Relaxed structures: Fm-3m LaMg3(110) on Pnma Cd2GeAs4(001)

4 cells of LaMg3(110) on 3 of Cd2GeAs4(001), with [001] along [010]; the film is strained by +2.7% and −0.7% in the plane and −0.1% along its normal. The learned potential PET-MAD placed the film on the substrate, for up to three pairs of terminations. DFT then relaxed up to 6 Å on each side of the interface, with the rest of the substrate held and the rest of the film rigid, and the same atoms of each slab alone.

The interface (96 As, 48 Cd, 24 Ge, 20 La and 60 Mg atoms), relaxed in r2SCAN+rVV10:
248
Lattice="0 7.4164 0 -21.6908 0 0 0 0 50.4" pbc="T T F"
As -21.413 3.783 6.962
As -14.183 3.783 6.962
As -6.952 3.783 6.962
As -21.419 7.347 6.958
As -14.188 7.347 6.958
As -6.958 7.347 6.958
Cd -19.065 0.001 8.094
Cd -11.835 0.001 8.094
Cd -4.605 0.001 8.094
Cd -19.065 3.703 8.104
Cd -11.835 3.703 8.104
Cd -4.605 3.703 8.104
Ge -14.926 1.857 8.267
Ge -7.696 1.857 8.267
Ge -0.465 1.857 8.267
As -15.207 5.564 8.306
As -7.977 5.564 8.306
As -0.747 5.564 8.306
As -17.311 1.853 8.84
As -10.08 1.853 8.84
As -2.85 1.853 8.84
As -18.77 5.564 10.01
As -11.539 5.564 10.01
As -4.309 5.564 10.01
As -20.883 1.851 10.385
As -13.653 1.851 10.385
As -6.423 1.851 10.385
Ge -21.153 5.564 10.417
Ge -13.922 5.564 10.417
Ge -6.692 5.564 10.417
Cd -17.383 0.211 11.039
Cd -10.152 0.211 11.039
Cd -2.922 0.211 11.039
Cd -17.377 3.505 11.038
Cd -10.147 3.505 11.038
Cd -2.917 3.505 11.038
As -14.793 0.083 11.614
As -7.563 0.083 11.614
As -0.333 0.083 11.614
As -14.789 3.625 11.612
As -7.559 3.625 11.612
As -0.329 3.625 11.612
As -18.401 0.098 13.493
As -11.171 0.098 13.493
As -3.94 0.098 13.493
As -18.401 3.61 13.493
As -11.171 3.61 13.493
As -3.94 3.61 13.493
Cd -21.025 0.19 14.065
Cd -13.794 0.19 14.065
Cd -6.564 0.19 14.065
Cd -21.025 3.518 14.065
Cd -13.794 3.518 14.065
Cd -6.564 3.518 14.065
As -17.247 1.854 14.739
As -10.017 1.854 14.739
As -2.787 1.854 14.739
Ge -17.5 5.562 14.668
Ge -10.27 5.562 14.668
Ge -3.039 5.562 14.668
As -15.136 5.562 15.208
As -7.905 5.562 15.208
As -0.675 5.562 15.208
As -21.016 1.854 16.234
As -13.785 1.854 16.234
As -6.555 1.854 16.234
As -18.904 5.562 16.702
As -11.674 5.562 16.702
As -4.444 5.562 16.702
Ge -18.652 1.854 16.773
Ge -11.421 1.854 16.773
Ge -4.191 1.854 16.773
Cd -15.127 3.898 17.376
Cd -7.896 3.898 17.376
Cd -0.666 3.898 17.376
Cd -15.127 7.226 17.376
Cd -7.896 7.226 17.376
Cd -0.666 7.226 17.376
As -17.751 3.806 17.949
As -10.52 3.806 17.949
As -3.29 3.806 17.949
As -17.751 7.318 17.949
As -10.52 7.318 17.949
As -3.29 7.318 17.949
As -21.366 3.806 19.858
As -14.135 3.806 19.858
As -6.905 3.806 19.858
As -21.366 7.318 19.858
As -14.135 7.318 19.858
As -6.905 7.318 19.858
Cd -18.742 3.898 20.43
Cd -11.512 3.898 20.43
Cd -4.281 3.898 20.43
Cd -18.742 7.226 20.43
Cd -11.512 7.226 20.43
Cd -4.281 7.226 20.43
Ge -15.037 1.854 21.033
Ge -7.806 1.854 21.033
Ge -0.576 1.854 21.033
As -15.289 5.562 21.105
As -8.059 5.562 21.105
As -0.828 5.562 21.105
As -17.401 1.854 21.573
As -10.17 1.854 21.573
As -2.94 1.854 21.573
As -18.751 5.562 22.599
As -11.521 5.562 22.599
As -4.29 5.562 22.599
As -20.863 1.854 23.067
As -13.632 1.854 23.067
As -6.402 1.854 23.067
Ge -21.115 5.562 23.138
Ge -13.885 5.562 23.138
Ge -6.654 5.562 23.138
Cd -17.41 0.19 23.741
Cd -10.179 0.19 23.741
Cd -2.949 0.19 23.741
Cd -17.41 3.518 23.741
Cd -10.179 3.518 23.741
Cd -2.949 3.518 23.741
As -14.786 0.098 24.314
As -7.555 0.098 24.314
As -0.325 0.098 24.314
As -14.786 3.61 24.314
As -7.555 3.61 24.314
As -0.325 3.61 24.314
As -4.008 0.05 26.18
As -18.438 0.091 26.213
As -11.218 0.06 26.154
As -18.438 3.607 26.213
As -11.219 3.641 26.154
As -4.008 3.649 26.18
Cd -13.847 0.057 26.841
Cd -6.631 0.106 26.832
Cd -21.076 0.171 26.806
Cd -21.076 3.528 26.806
Cd -13.847 3.642 26.842
Cd -6.631 3.593 26.832
As -9.933 1.851 27.196
As -2.815 1.849 27.303
Ge -17.517 5.557 27.394
Ge -10.279 5.559 27.37
Ge -3.036 5.558 27.399
As -17.288 1.849 27.454
As -0.684 5.558 27.945
As -7.959 5.557 28.037
As -15.223 5.558 28.184
As -13.659 1.849 28.865
As -21.213 1.849 28.97
As -6.683 1.849 28.961
Ge -4.273 1.849 29.247
Ge -11.255 1.851 29.228
Ge -18.83 1.848 29.381
As -19.059 5.556 29.36
As -11.769 5.559 29.356
As -4.333 5.557 29.53
Cd -0.344 4.117 30.343
Cd -0.343 6.996 30.343
Cd -15.024 3.794 30.352
Cd -7.773 4.074 30.411
Cd -7.772 7.039 30.411
Cd -15.023 7.318 30.352
As -3.294 0.088 30.64
As -3.294 3.609 30.641
As -10.615 3.79 30.648
As -10.613 7.328 30.647
As -18.027 3.801 30.686
As -18.028 7.312 30.686
La -12.559 1.848 32.124
La -5.99 1.847 32.067
La -1.265 1.847 32.439
La -17.146 1.847 32.69
Mg -20.075 3.823 32.709
Mg -20.075 7.288 32.709
Mg -6.689 5.555 32.879
Mg -9.158 0.149 32.986
Mg -9.157 3.544 32.987
Mg -11.766 5.554 32.982
Mg -0.948 5.555 33.023
Mg -14.668 4.025 33.093
Mg -14.667 7.085 33.093
Mg -3.803 3.986 33.161
Mg -17.468 5.555 33.185
Mg -3.803 7.124 33.16
Mg -6.483 0.117 35.26
Mg -11.862 0.17 35.266
Mg -11.861 3.523 35.266
Mg -6.483 3.576 35.26
Mg -1.051 0.082 35.402
Mg -20.005 1.847 35.354
Mg -1.051 3.611 35.403
Mg -17.255 0.032 35.523
Mg -14.59 1.847 35.452
Mg -3.758 1.846 35.476
Mg -17.255 3.661 35.523
Mg -9.169 1.846 35.597
La -20.009 5.555 35.587
La -14.487 5.555 35.723
La -9.215 5.555 35.666
La -3.776 5.555 35.732
Mg -20.009 0.021 38.171
Mg -14.586 0.021 38.171
Mg -9.163 0.021 38.171
Mg -3.74 0.021 38.171
La -17.297 1.847 38.171
La -11.874 1.847 38.171
La -6.452 1.847 38.171
La -1.029 1.847 38.171
Mg -20.009 3.673 38.171
Mg -14.586 3.673 38.171
Mg -9.163 3.673 38.171
Mg -3.741 3.673 38.171
Mg -17.297 5.555 38.171
Mg -11.874 5.555 38.171
Mg -6.451 5.555 38.171
Mg -1.029 5.555 38.171
Mg -17.298 3.719 40.729
Mg -11.876 3.719 40.729
Mg -6.453 3.719 40.729
Mg -1.03 3.719 40.729
Mg -17.298 7.389 40.729
Mg -11.875 7.389 40.729
Mg -6.453 7.389 40.729
Mg -1.03 7.389 40.729
Mg -20.01 1.843 40.813
Mg -14.587 1.843 40.813
Mg -9.164 1.843 40.813
Mg -3.742 1.843 40.813
La -20.01 5.558 40.84
La -14.588 5.558 40.84
La -9.165 5.558 40.84
La -3.742 5.558 40.84
Mg -17.302 5.552 43.187
Mg -11.879 5.552 43.187
Mg -6.456 5.552 43.187
Mg -1.033 5.552 43.187
La -17.305 1.843 43.323
La -11.883 1.843 43.323
La -6.46 1.843 43.323
La -1.037 1.843 43.323
Mg -20.017 3.744 43.52
Mg -14.594 3.744 43.52
Mg -9.171 3.744 43.52
Mg -3.749 3.744 43.52
Mg -20.016 7.362 43.523
Mg -14.593 7.362 43.523
Mg -9.17 7.362 43.523
Mg -3.747 7.362 43.523

The strained slab of Fm-3m LaMg3(110) alone (20 La and 60 Mg atoms), relaxed in r2SCAN+rVV10:
80
Lattice="0 7.4164 0 -21.6908 0 0 0 0 24" pbc="T T F"
Mg -20.038 3.754 6.587
Mg -14.617 3.762 6.586
Mg -9.192 3.753 6.59
Mg -3.769 3.761 6.583
Mg -14.617 7.343 6.585
Mg -3.769 7.343 6.582
Mg -20.038 7.35 6.585
Mg -9.192 7.352 6.589
La -17.325 1.844 6.748
La -11.907 1.844 6.745
La -6.476 1.844 6.739
La -1.059 1.844 6.748
Mg -17.327 5.552 6.957
Mg -11.901 5.552 6.961
Mg -6.481 5.552 6.956
Mg -1.056 5.552 6.959
Mg -20.034 1.844 9.332
Mg -14.612 1.844 9.329
Mg -9.188 1.844 9.331
Mg -3.767 1.844 9.329
La -20.033 5.552 9.316
La -14.61 5.553 9.319
La -9.187 5.552 9.319
La -3.767 5.552 9.317
Mg -17.321 3.705 9.416
Mg -11.898 3.701 9.415
Mg -6.478 3.702 9.412
Mg -1.055 3.704 9.416
Mg -17.321 7.399 9.416
Mg -11.898 7.404 9.415
Mg -6.478 7.403 9.413
Mg -1.055 7.401 9.416
Mg -20.034 0.019 12.01
Mg -14.611 0.019 12.01
Mg -9.189 0.019 12.01
Mg -3.766 0.019 12.01
La -17.322 1.845 12.01
La -11.9 1.845 12.01
La -6.477 1.845 12.01
La -1.054 1.845 12.01
Mg -20.034 3.671 12.01
Mg -14.611 3.671 12.01
Mg -9.189 3.671 12.01
Mg -3.766 3.671 12.01
Mg -17.322 5.553 12.01
Mg -11.9 5.553 12.01
Mg -6.477 5.553 12.01
Mg -1.054 5.553 12.01
Mg -17.324 3.718 14.568
Mg -11.901 3.718 14.568
Mg -6.478 3.718 14.568
Mg -1.056 3.718 14.568
Mg -17.323 7.387 14.567
Mg -11.901 7.387 14.567
Mg -6.478 7.387 14.567
Mg -1.055 7.387 14.567
Mg -20.035 1.841 14.652
Mg -14.613 1.841 14.652
Mg -9.19 1.841 14.652
Mg -3.767 1.841 14.652
La -20.036 5.556 14.679
La -14.613 5.556 14.679
La -9.19 5.556 14.679
La -3.768 5.556 14.679
Mg -17.327 5.55 17.026
Mg -11.904 5.55 17.026
Mg -6.481 5.55 17.026
Mg -1.059 5.55 17.026
La -17.331 1.841 17.161
La -11.908 1.841 17.161
La -6.486 1.841 17.161
La -1.063 1.841 17.161
Mg -20.042 3.742 17.359
Mg -14.62 3.742 17.359
Mg -9.197 3.742 17.359
Mg -3.774 3.742 17.359
Mg -20.041 7.36 17.362
Mg -14.618 7.36 17.362
Mg -9.196 7.36 17.362
Mg -3.773 7.36 17.362
